Relaxed structures: P4/mbm Ta3B2(111) on Pnma BeAl2O4(100)

1 cell of Ta3B2(111) on 2 of BeAl2O4(100), with [10-1] along [01-1]; the film is strained by +1.2% and +0.0% in the plane and −0.2% along its normal. The learned potential PET-MAD placed the film on the substrate, for up to three pairs of terminations. DFT then relaxed up to 6 Å on each side of the interface, with the rest of the substrate held and the rest of the film rigid, and the same atoms of each slab alone.

The interface (32 Al, 20 B, 16 Be, 64 O and 30 Ta atoms), relaxed in r2SCAN+rVV10:
162
Lattice="4.4146 5.4603 0 -4.4146 5.4603 0 0 0 44.8" pbc="T T F"
O -1.108 2.645 6.692
Al -1.924 4.096 6.707
Al 2.491 4.096 6.707
O -1.106 5.545 6.692
O 3.308 5.545 6.692
O -1.108 8.106 6.692
Be -1.86 6.825 7.263
Be 2.554 6.825 7.263
O 1.054 1.364 7.529
O 1.054 6.824 7.529
O 1.066 4.095 7.629
O 1.066 9.555 7.629
Al 0.044 0.066 8.24
Al 0.044 2.663 8.239
Al 0.044 5.526 8.24
Al 0.044 8.123 8.239
O -1.099 1.364 8.898
O -1.099 6.825 8.898
O -0.958 4.094 9.048
O -0.958 9.555 9.048
Be -2.497 4.094 9.271
Be 1.917 4.094 9.271
O 1.133 2.83 9.827
O -3.281 5.359 9.828
O 1.133 5.359 9.828
O 1.133 8.29 9.827
Al -2.217 6.824 10.377
Al 2.197 6.824 10.377
Al -0.026 4.095 10.82
Al -0.026 9.555 10.82
O -1.075 2.647 11.415
O -1.075 5.544 11.415
O 3.34 5.544 11.415
O -1.075 8.107 11.415
Be -0.291 1.365 12.076
O -3.148 6.825 12.099
Be -0.291 6.825 12.076
O 1.267 6.825 12.099
O 1.067 4.095 12.317
O 1.067 9.556 12.317
Al -2.207 2.73 12.947
Al 2.207 2.73 12.947
Al -2.207 5.46 12.947
Al 2.207 5.46 12.947
O -1.067 1.365 13.576
O -1.066 6.825 13.576
O -1.267 4.095 13.794
Be 0.291 4.095 13.818
O 3.148 4.095 13.794
Be 0.291 9.556 13.818
O 1.075 2.813 14.479
O -3.34 5.377 14.479
O 1.075 5.377 14.479
O 1.075 8.274 14.479
Al 0.022 1.365 15.079
Al 0.022 6.825 15.079
Al -2.185 4.095 15.502
Al 2.23 4.095 15.502
O -1.133 2.647 16.103
O -1.133 5.544 16.103
O 3.282 5.544 16.103
O -1.133 8.107 16.103
O 0.94 1.365 16.788
Be -1.916 6.825 16.764
O 0.94 6.825 16.788
Be 2.499 6.825 16.764
O -3.274 4.095 17.006
O 1.141 4.095 17.006
Al 0 0 17.635
Al 0 2.73 17.635
Al 0 5.46 17.635
Al 0 8.191 17.635
O -1.141 6.825 18.265
O 3.274 6.825 18.265
Be -2.499 4.095 18.506
O -0.941 4.095 18.483
Be 1.916 4.095 18.506
O -0.941 9.555 18.483
O 1.133 2.813 19.167
O -3.282 5.377 19.167
O 1.133 5.377 19.167
O 1.133 8.274 19.167
Al -2.238 6.824 19.759
Al 2.19 6.82 19.772
Al -0.018 4.094 20.201
Al -0.021 9.562 20.2
O -1.078 5.544 20.739
O -1.078 8.112 20.741
O -1.068 2.632 20.777
O 3.336 5.548 20.786
Be -0.296 6.825 21.333
Be -0.29 1.355 21.422
O -3.156 6.827 21.493
O 1.262 6.826 21.525
O 1.067 9.563 21.742
O 1.075 4.096 21.754
Al -2.148 2.779 22.325
Al 2.228 2.772 22.316
Al -2.195 5.427 22.331
Al 2.247 5.414 22.37
O -1.114 6.832 22.814
O -1.089 1.354 22.945
O -1.202 4.114 23.08
O 3.217 4.075 23.125
Be 0.3 4.084 23.295
Be 0.331 9.595 23.296
O 1.032 2.738 23.946
O 1.028 5.402 23.945
O 1.131 8.253 23.894
O -3.325 5.423 23.982
Al 0.044 6.863 24.051
Al -0.071 1.29 24.405
B -0.72 7.209 25.868
Ta 1.595 2.841 25.96
Ta 1.578 8.274 25.991
Ta -2.229 5.569 26.148
Ta 0.927 5.571 26.248
B -0.659 3.877 26.832
Ta -0.639 1.413 27.133
B 2.83 4.599 27.406
B 0.32 10.065 27.424
Ta -0.622 7.87 27.926
B -0.648 5.354 28.052
Ta -2.196 3.638 28.746
Ta 0.914 3.637 28.742
Ta -2.848 6.361 28.745
Ta 1.581 6.366 28.774
B -0.631 1.906 29.508
Ta 3.782 4.881 29.687
B -1.616 8.117 30.086
B 0.341 8.116 30.097
Ta -0.637 5.9 30.466
B -0.635 3.404 30.641
Ta 0.93 1.671 31.378
Ta -2.844 4.399 31.378
Ta 1.573 4.399 31.377
Ta 2.218 7.128 31.376
B 3.782 5.386 32.117
Ta -0.636 8.365 32.306
B -1.59 6.138 32.686
B 0.323 6.146 32.685
Ta -0.635 3.913 33.058
B -0.635 1.43 33.224
Ta 1.585 2.422 34.018
Ta -3.485 5.153 33.993
Ta 2.218 5.152 33.992
Ta 1.56 7.884 34.016
B -0.635 8.864 34.762
Ta -0.635 6.367 34.888
B -1.609 4.161 35.296
B 0.342 4.16 35.297
Ta -0.635 1.903 35.56
B 3.78 4.922 35.885
Ta 2.2 3.178 36.663
Ta -2.818 5.929 36.691
Ta 1.552 5.931 36.687
Ta 0.949 8.638 36.663
B -0.634 6.789 37.209
Ta -0.634 4.299 37.419
B -1.496 2.136 37.728
B 0.229 2.133 37.729
Ta 3.778 5.5 38.111

The strained slab of P4/mbm Ta3B2(111) alone (20 B and 30 Ta atoms), relaxed in r2SCAN+rVV10:
50
Lattice="4.4146 5.4603 0 -4.4146 5.4603 0 0 0 25.6" pbc="T T F"
B -0.69 7.147 6.541
Ta 1.581 2.785 7.032
Ta 1.455 8.245 7.032
Ta -2.188 5.548 7.198
Ta 0.808 5.548 7.198
B -0.689 3.761 7.714
Ta -0.689 1.308 8.083
B 2.774 4.539 8.358
B 0.262 10 8.358
Ta -0.69 7.803 8.813
B -0.69 5.316 9.001
Ta -2.249 3.562 9.678
Ta 0.869 3.562 9.678
Ta -2.909 6.304 9.696
Ta 1.53 6.304 9.695
B -0.689 1.84 10.443
Ta 3.725 4.794 10.633
B -1.657 8.053 11.014
B 0.278 8.053 11.015
Ta -0.69 5.84 11.4
B -0.69 3.335 11.577
Ta 0.875 1.605 12.311
Ta -2.899 4.333 12.311
Ta 1.518 4.333 12.31
Ta 2.163 7.062 12.309
B 3.727 5.32 13.051
Ta -0.691 8.299 13.239
B -1.645 6.072 13.619
B 0.268 6.08 13.618
Ta -0.689 3.847 13.992
B -0.69 1.363 14.157
Ta -3.54 5.087 14.926
Ta 2.163 5.086 14.925
Ta 1.505 7.817 14.949
Ta 1.53 2.356 14.951
B -0.69 8.798 15.695
Ta -0.69 6.301 15.821
B -1.663 4.095 16.229
B 0.287 4.094 16.231
Ta -0.69 1.836 16.494
B 3.725 4.856 16.818
Ta 2.145 3.112 17.597
Ta -2.873 5.863 17.624
Ta 1.497 5.864 17.62
Ta 0.894 8.572 17.596
B -0.689 6.723 18.142
Ta -0.689 4.233 18.352
B -1.55 2.07 18.662
B 0.174 2.067 18.662
Ta 3.723 5.434 19.044

The interface (32 Al, 20 B, 16 Be, 64 O and 30 Ta atoms), relaxed in r2SCAN+rVV10:
162
Lattice="4.4146 5.4603 0 -4.4146 5.4603 0 0 0 44.8" pbc="T T F"
O -1.108 2.645 6.86
Al -1.924 4.096 6.875
Al 2.491 4.096 6.875
O -1.106 5.545 6.859
O 3.308 5.545 6.859
O -1.108 8.106 6.86
Be -1.86 6.825 7.43
Be 2.554 6.825 7.43
O 1.054 1.364 7.696
O 1.054 6.824 7.696
O 1.066 4.095 7.797
O 1.066 9.555 7.797
Al 0.044 0.066 8.407
Al 0.044 2.663 8.406
Al 0.044 5.526 8.407
Al 0.044 8.123 8.406
O -1.099 1.364 9.065
O -1.099 6.825 9.065
O -0.958 4.094 9.215
O -0.958 9.555 9.215
Be -2.497 4.094 9.438
Be 1.917 4.094 9.438
O 1.133 2.83 9.995
O -3.281 5.359 9.995
O 1.133 5.359 9.995
O 1.133 8.29 9.995
Al -2.217 6.824 10.544
Al 2.197 6.824 10.544
Al -0.026 4.095 10.988
Al -0.026 9.555 10.988
O -1.075 2.647 11.582
O -1.075 5.544 11.582
O 3.34 5.544 11.582
O -1.075 8.107 11.582
Be -0.291 1.365 12.243
Be -0.291 6.825 12.243
O -3.148 6.825 12.267
O 1.267 6.825 12.267
O 1.067 4.095 12.485
O 1.067 9.556 12.485
Al -2.207 2.73 13.114
Al 2.207 2.73 13.114
Al -2.207 5.46 13.114
Al 2.207 5.46 13.114
O -1.067 1.365 13.743
O -1.066 6.825 13.743
O -1.267 4.095 13.961
Be 0.291 4.095 13.985
O 3.148 4.095 13.961
Be 0.291 9.556 13.985
O 1.075 2.813 14.646
O -3.34 5.377 14.646
O 1.075 5.377 14.646
O 1.075 8.274 14.646
Al 0.022 1.365 15.247
Al 0.022 6.825 15.247
Al -2.185 4.095 15.67
Al 2.23 4.095 15.67
O -1.133 2.647 16.271
O -1.133 5.544 16.271
O 3.282 5.544 16.271
O -1.133 8.107 16.271
Be -1.916 6.825 16.932
Be 2.499 6.825 16.932
O 0.94 1.365 16.955
O 0.94 6.825 16.955
O -3.274 4.095 17.173
O 1.141 4.095 17.173
Al 0 0 17.803
Al 0 2.73 17.803
Al 0 5.46 17.803
Al 0 8.191 17.803
O -1.141 6.825 18.432
O 3.274 6.825 18.432
O -0.941 4.095 18.65
O -0.941 9.555 18.65
Be -2.499 4.095 18.674
Be 1.916 4.095 18.674
O 1.133 2.813 19.335
O -3.282 5.377 19.335
O 1.133 5.377 19.335
O 1.133 8.274 19.335
Al -2.236 6.827 19.937
Al 2.187 6.822 19.945
Al -0.029 9.558 20.345
Al -0.008 4.092 20.377
O -1.057 2.626 20.94
O -1.067 5.554 20.916
O -1.079 8.125 20.95
O 3.34 5.529 20.982
Be -0.296 6.836 21.53
Be -0.292 1.349 21.605
O -3.153 6.821 21.668
O 1.264 6.829 21.671
O 1.096 9.563 21.833
O 1.097 4.082 21.923
Al 2.198 2.747 22.542
Al -2.14 2.774 22.493
Al -2.175 5.434 22.497
Al 2.216 5.431 22.554
O -1.109 6.83 23.028
O -1.105 1.37 23.114
O -1.207 4.118 23.243
Be 0.372 9.578 23.249
O 3.23 4.074 23.394
Be 0.296 4.085 23.5
O 1.089 8.287 24.003
O 1.024 2.744 24.137
O -3.466 5.391 24.063
O 1.042 5.4 24.064
Al 0.08 6.845 24.281
Al -0.066 1.349 24.577
Ta -0.525 9.562 25.627
B -0.67 7.255 26.064
Ta 1.592 2.757 26.299
Ta 1.679 8.165 26.334
Ta -2.135 5.481 26.528
Ta 0.965 5.486 26.515
B -0.58 3.775 27.151
Ta -0.568 1.243 27.367
B 2.877 4.453 27.706
B 0.422 9.922 27.737
Ta -0.554 7.743 28.227
B -0.566 5.245 28.348
Ta 0.991 3.508 29.042
Ta -2.778 6.236 29.042
Ta -2.103 3.502 29.052
Ta 1.66 6.235 29.053
B -0.556 1.775 29.799
Ta -0.562 10.19 29.973
B -1.534 7.986 30.389
B 0.419 7.988 30.393
Ta -0.56 5.771 30.765
B -0.559 3.279 30.943
Ta 1.005 1.537 31.676
Ta -2.768 4.265 31.676
Ta 1.649 4.265 31.675
Ta 2.294 6.994 31.674
B 3.858 5.252 32.416
Ta -0.561 8.231 32.604
B -1.514 6.004 32.984
B 0.399 6.012 32.983
Ta -0.559 3.785 33.361
B -0.559 1.29 33.522
Ta 1.655 2.284 34.311
Ta -3.409 5.016 34.304
Ta 2.293 5.016 34.303
Ta 1.642 7.746 34.31
B -0.559 8.718 35.041
Ta -0.559 6.236 35.181
B -1.538 4.05 35.599
B 0.423 4.049 35.601
Ta -0.557 1.758 35.847
B -0.558 10.173 36.168
Ta 2.247 3.004 36.92
Ta 1.053 8.465 36.92
Ta -2.845 5.806 37.058
Ta 1.73 5.805 37.055
B -0.556 6.657 37.481
Ta -0.56 4.262 37.69
B -1.404 2.183 37.962
B 0.291 2.182 37.964

The strained slab of P4/mbm Ta3B2(111) alone (20 B and 30 Ta atoms), relaxed in r2SCAN+rVV10:
50
Lattice="4.4146 5.4603 0 -4.4146 5.4603 0 0 0 25.6" pbc="T T F"
Ta -0.569 9.544 6.669
B -0.569 7.215 6.798
Ta 1.622 2.697 7.351
Ta 1.655 8.157 7.351
Ta -2.093 5.462 7.483
Ta 0.955 5.462 7.483
B -0.569 3.722 8.121
Ta -0.569 1.222 8.384
B 2.865 4.435 8.707
B 0.412 9.895 8.707
Ta -0.569 7.705 9.166
B -0.569 5.219 9.304
Ta -2.121 3.477 10.017
Ta 0.984 3.477 10.017
Ta -2.784 6.205 10.018
Ta 1.646 6.205 10.018
B -0.568 1.739 10.775
Ta -0.569 10.161 10.953
B -1.532 7.952 11.352
B 0.395 7.952 11.352
Ta -0.569 5.738 11.727
B -0.569 3.241 11.91
Ta 0.995 1.502 12.644
Ta -2.778 4.229 12.644
Ta 1.639 4.23 12.643
Ta 2.284 6.958 12.643
B 3.848 5.217 13.384
Ta -0.571 8.195 13.572
B -1.524 5.969 13.952
B 0.389 5.976 13.951
Ta -0.569 3.749 14.329
B -0.569 1.255 14.49
Ta 1.645 2.249 15.279
Ta -3.419 4.981 15.273
Ta 2.283 4.98 15.271
Ta 1.632 7.71 15.278
B -0.569 8.683 16.009
Ta -0.569 6.201 16.149
B -1.548 4.014 16.567
B 0.413 4.014 16.569
Ta -0.567 1.722 16.815
B -0.568 10.138 17.136
Ta 2.237 2.968 17.888
Ta 1.043 8.43 17.888
Ta -2.855 5.771 18.026
Ta 1.72 5.77 18.023
B -0.566 6.622 18.449
Ta -0.57 4.226 18.658
B -1.414 2.148 18.93
B 0.281 2.146 18.932

The interface (32 Al, 20 B, 16 Be, 64 O and 30 Ta atoms), relaxed in r2SCAN+rVV10:
162
Lattice="4.4146 5.4603 0 -4.4146 5.4603 0 0 0 44.8" pbc="T T F"
O -1.108 2.645 6.839
O -1.106 5.545 6.839
O 3.308 5.545 6.839
O -1.108 8.106 6.839
Al -1.924 4.096 6.854
Al 2.491 4.096 6.854
Be -1.86 6.825 7.41
Be 2.554 6.825 7.41
O 1.054 1.364 7.676
O 1.054 6.824 7.676
O 1.066 4.095 7.776
O 1.066 9.555 7.776
Al 0.044 0.066 8.387
Al 0.044 2.663 8.386
Al 0.044 5.526 8.387
Al 0.044 8.123 8.386
O -1.099 1.364 9.044
O -1.099 6.825 9.044
O -0.958 4.094 9.195
O -0.958 9.555 9.195
Be -2.497 4.094 9.418
Be 1.917 4.094 9.418
O 1.133 2.83 9.975
O -3.281 5.359 9.975
O 1.133 5.359 9.975
O 1.133 8.29 9.975
Al -2.217 6.824 10.524
Al 2.197 6.824 10.524
Al -0.026 4.095 10.967
Al -0.026 9.555 10.967
O -1.075 2.647 11.562
O -1.075 5.544 11.562
O 3.34 5.544 11.562
O -1.075 8.107 11.562
Be -0.291 1.365 12.223
O -3.148 6.825 12.246
Be -0.291 6.825 12.223
O 1.267 6.825 12.246
O 1.067 4.095 12.464
O 1.067 9.556 12.464
Al -2.207 2.73 13.094
Al 2.207 2.73 13.094
Al -2.207 5.46 13.094
Al 2.207 5.46 13.094
O -1.067 1.365 13.723
O -1.066 6.825 13.723
O -1.267 4.095 13.941
O 3.148 4.095 13.941
Be 0.291 4.095 13.965
Be 0.291 9.556 13.965
O 1.075 2.813 14.626
O -3.34 5.377 14.626
O 1.075 5.377 14.626
O 1.075 8.274 14.626
Al 0.022 1.365 15.226
Al 0.022 6.825 15.226
Al -2.185 4.095 15.649
Al 2.23 4.095 15.649
O -1.133 2.647 16.25
O -1.133 5.544 16.25
O 3.282 5.544 16.25
O -1.133 8.107 16.25
O 0.94 1.365 16.935
Be -1.916 6.825 16.911
O 0.94 6.825 16.935
Be 2.499 6.825 16.911
O -3.274 4.095 17.153
O 1.141 4.095 17.153
Al 0 0 17.782
Al 0 2.73 17.782
Al 0 5.46 17.782
Al 0 8.191 17.782
O -1.141 6.825 18.412
O 3.274 6.825 18.412
O -0.941 4.095 18.63
O -0.941 9.555 18.63
Be -2.499 4.095 18.653
Be 1.916 4.095 18.653
O 1.133 2.813 19.314
O -3.282 5.377 19.314
O 1.133 5.377 19.314
O 1.133 8.274 19.314
Al -2.233 6.825 19.915
Al 2.179 6.833 19.917
Al -0.024 4.091 20.349
Al -0.01 9.543 20.345
O -1.077 2.637 20.899
O -1.074 5.549 20.905
O 3.347 5.521 20.93
O -1.078 8.114 20.935
Be -0.299 1.371 21.511
Be -0.292 6.823 21.541
O -3.16 6.831 21.644
O 1.268 6.815 21.643
O 1.097 4.104 21.909
O 1.056 9.515 21.878
Al -2.199 2.748 22.535
Al 2.228 2.762 22.489
Al -2.184 5.386 22.469
Al 2.257 5.434 22.479
O -1.071 1.366 23.015
O -1.131 6.812 23.023
O -1.185 4.079 23.218
Be 0.308 4.091 23.432
O 3.181 4.078 23.42
Be 0.348 9.53 23.466
O -3.279 5.361 23.979
O 1.083 5.537 24.041
O 1.03 2.838 24.129
O 0.984 8.2 24.097
Al 0.165 1.293 24.249
Al -0.122 6.843 24.417
B 1.734 5.843 25.502
B 3.446 6.104 25.836
Ta 2.788 3.911 25.899
B -1.537 6.923 26.2
Ta 0.493 2.427 26.738
Ta -3.253 5.238 26.698
Ta 0.671 7.892 26.698
Ta -0.089 5.183 26.9
B -1.664 3.513 27.534
Ta 2.725 6.427 27.855
B 1.801 4.163 28.099
B -0.685 9.633 28.096
Ta -1.644 7.449 28.51
B -1.687 4.963 28.679
Ta -0.109 3.202 29.42
Ta -3.877 5.941 29.398
Ta 0.533 5.933 29.435
Ta 1.187 8.682 29.402
B 2.752 6.943 30.191
Ta 2.75 4.428 30.342
B 1.776 2.22 30.728
B -0.702 7.692 30.734
Ta -1.668 5.466 31.111
B -1.672 2.987 31.301
Ta -0.105 1.245 32.041
Ta 0.538 3.973 32.04
Ta 1.184 6.702 32.039
Ta 0.536 9.433 32.041
B 2.747 4.96 32.781
Ta -1.67 7.935 32.96
B -2.632 5.708 33.338
B -0.703 5.709 33.337
Ta -1.669 3.49 33.72
B 2.745 6.467 33.918
Ta 0.537 1.986 34.673
Ta 1.185 4.72 34.662
Ta 0.54 7.447 34.672
Ta -0.107 10.182 34.663
B -1.669 8.432 35.374
Ta -1.668 5.941 35.525
B -0.683 3.75 35.966
B -2.65 3.751 35.965
Ta 2.747 6.976 36.304
B 2.748 4.462 36.548
Ta 1.217 2.712 37.205
Ta -0.136 8.174 37.204
Ta -3.894 5.458 37.374
Ta 0.558 5.459 37.375
B -1.666 6.372 37.876
Ta -1.668 4.03 38.015

The strained slab of P4/mbm Ta3B2(111) alone (20 B and 30 Ta atoms), relaxed in r2SCAN+rVV10:
50
Lattice="4.4146 5.4603 0 -4.4146 5.4603 0 0 0 25.6" pbc="T T F"
B 1.849 5.96 6.624
B 3.549 5.96 6.624
Ta 2.699 3.886 6.952
B -1.716 6.948 7.134
Ta 0.406 2.35 7.608
Ta 0.578 7.81 7.608
Ta -3.328 5.173 7.714
Ta -0.104 5.173 7.714
B -1.716 3.48 8.443
Ta 2.699 6.443 8.756
B 1.727 4.162 9.039
B -0.743 9.622 9.039
Ta -1.716 7.419 9.454
B -1.716 4.934 9.583
Ta -0.156 3.196 10.33
Ta -3.924 5.92 10.332
Ta 0.493 5.92 10.331
Ta 1.139 8.656 10.33
B 2.699 6.926 11.112
Ta 2.699 4.426 11.275
B 1.733 2.211 11.652
B -0.749 7.671 11.653
Ta -1.714 5.449 12.028
B -1.719 2.969 12.218
Ta -0.152 1.228 12.958
Ta 0.492 3.956 12.957
Ta 1.137 6.685 12.957
Ta 0.49 9.416 12.959
B 2.701 4.943 13.698
Ta -1.717 7.918 13.878
B -2.679 5.691 14.256
B -0.75 5.691 14.255
Ta -1.716 3.473 14.638
B 2.699 6.45 14.836
Ta 0.49 1.969 15.591
Ta 1.139 4.703 15.58
Ta 0.493 7.43 15.59
Ta -0.153 10.165 15.581
B -1.716 8.415 16.292
Ta -1.715 5.923 16.443
B -2.697 3.734 16.882
B -0.73 3.733 16.884
Ta 2.701 6.959 17.222
B 2.701 4.445 17.466
Ta 1.17 2.695 18.122
Ta -0.183 8.157 18.122
Ta -3.941 5.441 18.292
Ta 0.512 5.441 18.293
B -1.713 6.355 18.793
Ta -1.715 4.013 18.933
